Relaxed structures from a DFT study of SiI2OCH(CH3)2 adsorbed on Si-terminated C49-TiSi2(021) (axes a < c < b)

They can include metastable forms and reference structures, such as a clean host or a free molecule. Learned potentials proposed many of the starting structures, and made any amorphous part.

A slab (C3H7I2OSi61Ti30), relaxed in rev-vdW-DF2 with the first 50 atoms held:
104
Lattice="11.7086 0 0 -1.6479 11.592 0 0 0 27.5" pbc="T T F"
Si 1.822 2.099 6
Si 10.859 4.418 6
Si 8.188 6.736 6
Si 5.517 9.055 6
Si 2.845 11.373 6
Si 8.806 2.053 6.371
Si 6.135 4.371 6.371
Si 3.464 6.689 6.371
Si 0.793 9.008 6.371
Si 9.83 11.326 6.371
Ti 7.108 0.096 7.026
Ti 4.437 2.414 7.026
Ti 1.766 4.732 7.026
Ti -0.906 7.051 7.026
Ti 8.132 9.369 7.026
Ti 11.299 2.226 7.299
Ti 8.627 4.544 7.299
Ti 5.956 6.863 7.299
Ti 3.285 9.181 7.299
Ti 0.614 11.499 7.299
Si 9.6 0.269 7.954
Si 6.929 2.587 7.954
Si 4.258 4.906 7.954
Si 1.586 7.224 7.954
Si -1.085 9.543 7.954
Si 4.876 0.222 8.325
Si 2.205 2.541 8.325
Si -0.466 4.859 8.325
Si 8.571 7.177 8.325
Si 5.9 9.496 8.325
Si 0.732 0.844 9.162
Si 9.77 3.162 9.162
Si 7.098 5.481 9.162
Si 4.427 7.799 9.162
Si 1.756 10.117 9.162
Si 7.717 0.797 9.533
Si 5.045 3.115 9.533
Si 2.374 5.434 9.533
Si -0.297 7.752 9.533
Si 8.74 10.07 9.533
Ti 3.347 1.158 10.188
Ti 0.676 3.477 10.188
Ti 9.713 5.795 10.188
Ti 7.042 8.114 10.188
Ti 4.371 10.432 10.188
Ti 10.209 0.97 10.46
Ti 7.538 3.289 10.46
Ti 4.866 5.607 10.46
Ti 2.195 7.926 10.46
Ti -0.476 10.244 10.46
Si 3.171 3.661 11.13
Si 0.499 5.975 11.131
Si 9.538 8.29 11.132
Si 6.872 10.611 11.132
Si 5.848 1.34 11.155
Si 1.142 1.321 11.506
Si 10.182 3.643 11.51
Si 7.512 5.957 11.513
Si 4.843 8.27 11.509
Si 2.139 10.557 11.483
Si 8.715 1.944 12.314
Si 6.04 4.261 12.321
Si 3.371 6.57 12.321
Si 0.684 8.884 12.326
Si 9.727 11.216 12.322
Si 3.911 1.853 12.843
Si 1.244 4.157 12.791
Si 10.29 6.461 12.806
Si 7.627 8.774 12.802
Si 4.977 11.084 12.856
Ti 11.258 2.172 13.325
Ti 8.581 4.492 13.338
Ti 5.905 6.809 13.336
Ti 3.236 9.098 13.31
Ti 0.539 11.436 13.308
Ti 6.488 2.066 13.619
Ti 3.782 4.361 13.618
Ti 1.116 6.686 13.612
Ti 10.155 9.001 13.614
Ti 7.484 11.32 13.616
Si 4.675 0.015 14.222
Si 2.07 2.468 14.35
Si -0.551 4.767 14.366
Si 8.495 7.078 14.366
Si 5.849 9.363 14.377
Si 8.922 2.151 14.619
Si 6.209 4.478 14.633
Si 3.541 6.781 14.638
Si 0.883 9.112 14.643
Si 9.917 11.418 14.639
Si 5.031 0.355 16.512
O 6.377 1.265 16.744
H 9.004 1.282 17.437
H 7.724 3.509 17.373
I 3.632 9.72 17.639
I 3.12 1.427 17.715
H 6.056 3.58 18.013
H 6.537 11.411 18.048
C 6.951 1.605 18.051
C 7.044 3.117 18.145
C 8.292 0.904 18.187
H 6.258 1.231 18.827
H 7.437 3.408 19.131
H 8.71 1.091 19.187

A slab (C3H7I2OSi61Ti30), relaxed in rev-vdW-DF2 with the first 50 atoms held:
104
Lattice="11.7086 0 0 -1.6479 11.592 0 0 0 27.5" pbc="T T F"
Si 1.822 2.099 6
Si 10.859 4.418 6
Si 8.188 6.736 6
Si 5.517 9.055 6
Si 2.845 11.373 6
Si 8.806 2.053 6.371
Si 6.135 4.371 6.371
Si 3.464 6.689 6.371
Si 0.793 9.008 6.371
Si 9.83 11.326 6.371
Ti 7.108 0.096 7.026
Ti 4.437 2.414 7.026
Ti 1.766 4.732 7.026
Ti -0.906 7.051 7.026
Ti 8.132 9.369 7.026
Ti 11.299 2.226 7.299
Ti 8.627 4.544 7.299
Ti 5.956 6.863 7.299
Ti 3.285 9.181 7.299
Ti 0.614 11.499 7.299
Si 9.6 0.269 7.954
Si 6.929 2.587 7.954
Si 4.258 4.906 7.954
Si 1.586 7.224 7.954
Si -1.085 9.543 7.954
Si 4.876 0.222 8.325
Si 2.205 2.541 8.325
Si -0.466 4.859 8.325
Si 8.571 7.177 8.325
Si 5.9 9.496 8.325
Si 0.732 0.844 9.162
Si 9.77 3.162 9.162
Si 7.098 5.481 9.162
Si 4.427 7.799 9.162
Si 1.756 10.117 9.162
Si 7.717 0.797 9.533
Si 5.045 3.115 9.533
Si 2.374 5.434 9.533
Si -0.297 7.752 9.533
Si 8.74 10.07 9.533
Ti 3.347 1.158 10.188
Ti 0.676 3.477 10.188
Ti 9.713 5.795 10.188
Ti 7.042 8.114 10.188
Ti 4.371 10.432 10.188
Ti 10.209 0.97 10.46
Ti 7.538 3.289 10.46
Ti 4.866 5.607 10.46
Ti 2.195 7.926 10.46
Ti -0.476 10.244 10.46
Si 3.171 3.661 11.13
Si 0.499 5.975 11.131
Si 9.538 8.29 11.132
Si 6.872 10.611 11.132
Si 5.848 1.34 11.155
Si 1.142 1.321 11.506
Si 10.182 3.642 11.51
Si 7.513 5.957 11.513
Si 4.843 8.27 11.508
Si 2.139 10.557 11.482
Si 8.715 1.944 12.314
Si 6.04 4.261 12.32
Si 3.37 6.571 12.321
Si 0.684 8.884 12.326
Si 9.727 11.216 12.322
Si 3.911 1.853 12.844
Si 1.244 4.157 12.791
Si 10.29 6.461 12.806
Si 7.627 8.774 12.801
Si 4.977 11.084 12.856
Ti 11.258 2.171 13.325
Ti 8.58 4.491 13.338
Ti 5.905 6.809 13.335
Ti 3.236 9.098 13.31
Ti 0.538 11.436 13.308
Ti 6.488 2.066 13.622
Ti 3.782 4.362 13.618
Ti 1.116 6.686 13.612
Ti 10.155 9.001 13.614
Ti 7.484 11.32 13.616
Si 4.675 0.013 14.221
Si 2.071 2.469 14.351
Si -0.551 4.767 14.366
Si 8.494 7.078 14.366
Si 5.85 9.363 14.376
Si 8.922 2.15 14.619
Si 6.208 4.48 14.631
Si 3.541 6.782 14.638
Si 0.883 9.112 14.643
Si 9.917 11.418 14.639
Si 5.028 0.362 16.509
O 6.347 1.313 16.739
H 7.622 3.603 17.367
H 8.969 1.419 17.454
I 3.698 9.74 17.644
I 3.084 1.375 17.71
C 6.901 1.679 18.047
H 5.946 3.625 17.992
C 6.947 3.194 18.135
H 6.543 11.525 18.064
C 8.262 1.022 18.198
H 6.215 1.288 18.821
H 7.322 3.502 19.122
H 8.666 1.226 19.201

A slab (C3H7I2OSi61Ti30), relaxed in rev-vdW-DF2 with the first 50 atoms held:
104
Lattice="11.7086 0 0 -1.6479 11.592 0 0 0 27.5" pbc="T T F"
Si 1.822 2.099 6
Si 10.859 4.418 6
Si 8.188 6.736 6
Si 5.517 9.055 6
Si 2.845 11.373 6
Si 8.806 2.053 6.371
Si 6.135 4.371 6.371
Si 3.464 6.689 6.371
Si 0.793 9.008 6.371
Si 9.83 11.326 6.371
Ti 7.108 0.096 7.026
Ti 4.437 2.414 7.026
Ti 1.766 4.732 7.026
Ti -0.906 7.051 7.026
Ti 8.132 9.369 7.026
Ti 11.299 2.226 7.299
Ti 8.627 4.544 7.299
Ti 5.956 6.863 7.299
Ti 3.285 9.181 7.299
Ti 0.614 11.499 7.299
Si 9.6 0.269 7.954
Si 6.929 2.587 7.954
Si 4.258 4.906 7.954
Si 1.586 7.224 7.954
Si -1.085 9.543 7.954
Si 4.876 0.222 8.325
Si 2.205 2.541 8.325
Si -0.466 4.859 8.325
Si 8.571 7.177 8.325
Si 5.9 9.496 8.325
Si 0.732 0.844 9.162
Si 9.77 3.162 9.162
Si 7.098 5.481 9.162
Si 4.427 7.799 9.162
Si 1.756 10.117 9.162
Si 7.717 0.797 9.533
Si 5.045 3.115 9.533
Si 2.374 5.434 9.533
Si -0.297 7.752 9.533
Si 8.74 10.07 9.533
Ti 3.347 1.158 10.188
Ti 0.676 3.477 10.188
Ti 9.713 5.795 10.188
Ti 7.042 8.114 10.188
Ti 4.371 10.432 10.188
Ti 10.209 0.97 10.46
Ti 7.538 3.289 10.46
Ti 4.866 5.607 10.46
Ti 2.195 7.926 10.46
Ti -0.476 10.244 10.46
Si 5.841 1.339 11.134
Si 3.168 3.654 11.129
Si 0.51 5.968 11.126
Si 9.54 8.291 11.131
Si 6.862 10.596 11.158
Si 1.149 1.327 11.513
Si 10.186 3.644 11.515
Si 7.51 5.961 11.52
Si 4.829 8.25 11.509
Si 2.174 10.59 11.513
Si 8.713 1.952 12.321
Si 3.368 6.574 12.309
Si 0.7 8.901 12.327
Si 9.74 11.221 12.312
Si 6.047 4.278 12.352
Si 3.919 1.828 12.804
Si 1.246 4.142 12.811
Si 10.317 6.46 12.776
Si 7.653 8.792 12.821
Si 4.939 11.156 12.81
Ti 11.255 2.172 13.335
Ti 8.589 4.499 13.341
Ti 0.567 11.447 13.327
Ti 5.929 6.799 13.427
Ti 3.247 9.13 13.35
Ti 6.456 2.06 13.617
Ti 3.773 4.366 13.576
Ti 1.14 6.687 13.602
Ti 10.163 9.004 13.604
Ti 7.496 11.342 13.589
Si 4.777 0.128 14.347
Si 8.537 7.058 14.34
Si 5.784 9.359 14.326
Si 2.118 2.447 14.355
Si -0.553 4.786 14.359
Si 8.892 2.155 14.634
Si 0.886 9.099 14.645
Si 9.921 11.421 14.618
Si 6.202 4.452 14.691
Si 3.524 6.73 14.678
Si 6.227 7.077 15.93
O 6.18 8.86 16.114
H 5.073 11.349 16.63
H 7.624 11.162 16.673
H 8.391 9.686 17.333
H 4.084 10.025 17.319
C 6.223 9.671 17.378
C 5.023 10.588 17.423
I 4.068 6.668 17.507
C 7.553 10.386 17.452
I 7.92 6.346 17.688
H 6.152 8.903 18.165
H 7.644 10.882 18.43
H 5.008 11.112 18.391

A slab (C3H7I2OSi61Ti30), relaxed in rev-vdW-DF2 with the first 50 atoms held:
104
Lattice="11.7086 0 0 -1.6479 11.592 0 0 0 27.5" pbc="T T F"
Si 1.822 2.099 6
Si 10.859 4.418 6
Si 8.188 6.736 6
Si 5.517 9.055 6
Si 2.845 11.373 6
Si 8.806 2.053 6.371
Si 6.135 4.371 6.371
Si 3.464 6.689 6.371
Si 0.793 9.008 6.371
Si 9.83 11.326 6.371
Ti 7.108 0.096 7.026
Ti 4.437 2.414 7.026
Ti 1.766 4.732 7.026
Ti -0.906 7.051 7.026
Ti 8.132 9.369 7.026
Ti 11.299 2.226 7.299
Ti 8.627 4.544 7.299
Ti 5.956 6.863 7.299
Ti 3.285 9.181 7.299
Ti 0.614 11.499 7.299
Si 9.6 0.269 7.954
Si 6.929 2.587 7.954
Si 4.258 4.906 7.954
Si 1.586 7.224 7.954
Si -1.085 9.543 7.954
Si 4.876 0.222 8.325
Si 2.205 2.541 8.325
Si -0.466 4.859 8.325
Si 8.571 7.177 8.325
Si 5.9 9.496 8.325
Si 0.732 0.844 9.162
Si 9.77 3.162 9.162
Si 7.098 5.481 9.162
Si 4.427 7.799 9.162
Si 1.756 10.117 9.162
Si 7.717 0.797 9.533
Si 5.045 3.115 9.533
Si 2.374 5.434 9.533
Si -0.297 7.752 9.533
Si 8.74 10.07 9.533
Ti 3.347 1.158 10.188
Ti 0.676 3.477 10.188
Ti 9.713 5.795 10.188
Ti 7.042 8.114 10.188
Ti 4.371 10.432 10.188
Ti 10.209 0.97 10.46
Ti 7.538 3.289 10.46
Ti 4.866 5.607 10.46
Ti 2.195 7.926 10.46
Ti -0.476 10.244 10.46
Si 3.171 3.66 11.13
Si 0.499 5.974 11.131
Si 9.539 8.29 11.132
Si 6.872 10.611 11.13
Si 5.848 1.341 11.157
Si 1.141 1.321 11.507
Si 10.181 3.641 11.512
Si 7.514 5.956 11.512
Si 4.843 8.271 11.507
Si 2.138 10.558 11.482
Si 8.712 1.943 12.316
Si 6.04 4.261 12.316
Si 3.37 6.571 12.321
Si 0.685 8.884 12.327
Si 9.726 11.217 12.321
Si 1.246 4.155 12.793
Si 10.29 6.46 12.806
Si 7.632 8.774 12.795
Si 3.908 1.853 12.85
Si 4.979 11.084 12.851
Ti 11.256 2.17 13.33
Ti 8.58 4.49 13.34
Ti 5.907 6.812 13.331
Ti 3.235 9.098 13.308
Ti 0.538 11.438 13.308
Ti 6.482 2.071 13.627
Ti 3.784 4.364 13.617
Ti 1.116 6.685 13.612
Ti 10.156 9.001 13.612
Ti 7.483 11.317 13.617
Si 4.686 0.005 14.217
Si 2.073 2.476 14.362
Si -0.55 4.768 14.366
Si 8.493 7.081 14.366
Si 5.854 9.358 14.366
Si 8.916 2.143 14.624
Si 6.208 4.489 14.624
Si 3.543 6.786 14.638
Si 0.884 9.113 14.642
Si 9.915 11.418 14.638
Si 5.014 0.376 16.503
O 6.11 1.576 16.751
H 8.598 2.375 17.506
H 6.737 4.113 17.48
I 2.873 0.95 17.668
I 4.118 9.879 17.662
H 5.096 3.666 18.033
H 8.249 0.711 18.062
C 6.536 2.043 18.075
C 8.022 1.774 18.227
C 6.17 3.51 18.206
H 5.978 1.458 18.829
H 8.349 2.049 19.241
H 6.418 3.868 19.217

A slab (C3H7I2OSi61Ti30), relaxed in rev-vdW-DF2 with the first 50 atoms held:
104
Lattice="11.7086 0 0 -1.6479 11.592 0 0 0 27.5" pbc="T T F"
Si 1.822 2.099 6
Si 10.859 4.418 6
Si 8.188 6.736 6
Si 5.517 9.055 6
Si 2.845 11.373 6
Si 8.806 2.053 6.371
Si 6.135 4.371 6.371
Si 3.464 6.689 6.371
Si 0.793 9.008 6.371
Si 9.83 11.326 6.371
Ti 7.108 0.096 7.026
Ti 4.437 2.414 7.026
Ti 1.766 4.732 7.026
Ti -0.906 7.051 7.026
Ti 8.132 9.369 7.026
Ti 11.299 2.226 7.299
Ti 8.627 4.544 7.299
Ti 5.956 6.863 7.299
Ti 3.285 9.181 7.299
Ti 0.614 11.499 7.299
Si 9.6 0.269 7.954
Si 6.929 2.587 7.954
Si 4.258 4.906 7.954
Si 1.586 7.224 7.954
Si -1.085 9.543 7.954
Si 4.876 0.222 8.325
Si 2.205 2.541 8.325
Si -0.466 4.859 8.325
Si 8.571 7.177 8.325
Si 5.9 9.496 8.325
Si 0.732 0.844 9.162
Si 9.77 3.162 9.162
Si 7.098 5.481 9.162
Si 4.427 7.799 9.162
Si 1.756 10.117 9.162
Si 7.717 0.797 9.533
Si 5.045 3.115 9.533
Si 2.374 5.434 9.533
Si -0.297 7.752 9.533
Si 8.74 10.07 9.533
Ti 3.347 1.158 10.188
Ti 0.676 3.477 10.188
Ti 9.713 5.795 10.188
Ti 7.042 8.114 10.188
Ti 4.371 10.432 10.188
Ti 10.209 0.97 10.46
Ti 7.538 3.289 10.46
Ti 4.866 5.607 10.46
Ti 2.195 7.926 10.46
Ti -0.476 10.244 10.46
Si 5.839 1.347 11.136
Si 3.171 3.654 11.133
Si 0.514 5.966 11.125
Si 9.527 8.291 11.141
Si 6.869 10.607 11.139
Si 1.148 1.32 11.515
Si 10.183 3.641 11.515
Si 7.498 5.966 11.531
Si 4.847 8.269 11.529
Si 2.176 10.592 11.518
Si 8.708 1.946 12.325
Si 6.033 4.27 12.32
Si 3.374 6.576 12.315
Si 0.702 8.899 12.329
Si 9.735 11.213 12.322
Si 3.918 1.819 12.817
Si 1.246 4.134 12.82
Si 10.326 6.448 12.757
Si 7.607 8.795 12.844
Si 4.944 11.118 12.789
Ti 11.248 2.162 13.331
Ti 8.583 4.494 13.331
Ti 3.244 9.127 13.347
Ti 0.562 11.439 13.335
Ti 5.901 6.822 13.448
Ti 6.448 2.088 13.623
Ti 3.787 4.356 13.587
Ti 1.134 6.675 13.607
Ti 10.157 8.992 13.612
Ti 7.479 11.33 13.62
Si 8.544 7.015 14.293
Si 4.808 0.127 14.365
Si 2.115 2.442 14.361
Si -0.569 4.771 14.359
Si 5.77 9.466 14.39
Si 8.887 2.153 14.639
Si 0.874 9.092 14.645
Si 9.91 11.409 14.633
Si 6.158 4.43 14.732
Si 3.515 6.752 14.672
Si 6.161 6.935 16.007
O 6.385 5.219 16.444
H 5.565 2.708 17.205
H 8.091 3.185 17.224
I 4.092 7.448 17.54
I 7.917 8.018 17.524
H 8.676 4.803 17.717
H 4.436 3.969 17.782
C 6.521 4.567 17.786
C 5.431 3.526 17.93
C 7.928 4.023 17.918
H 6.361 5.398 18.491
H 5.476 3.096 18.941
H 8.079 3.651 18.942
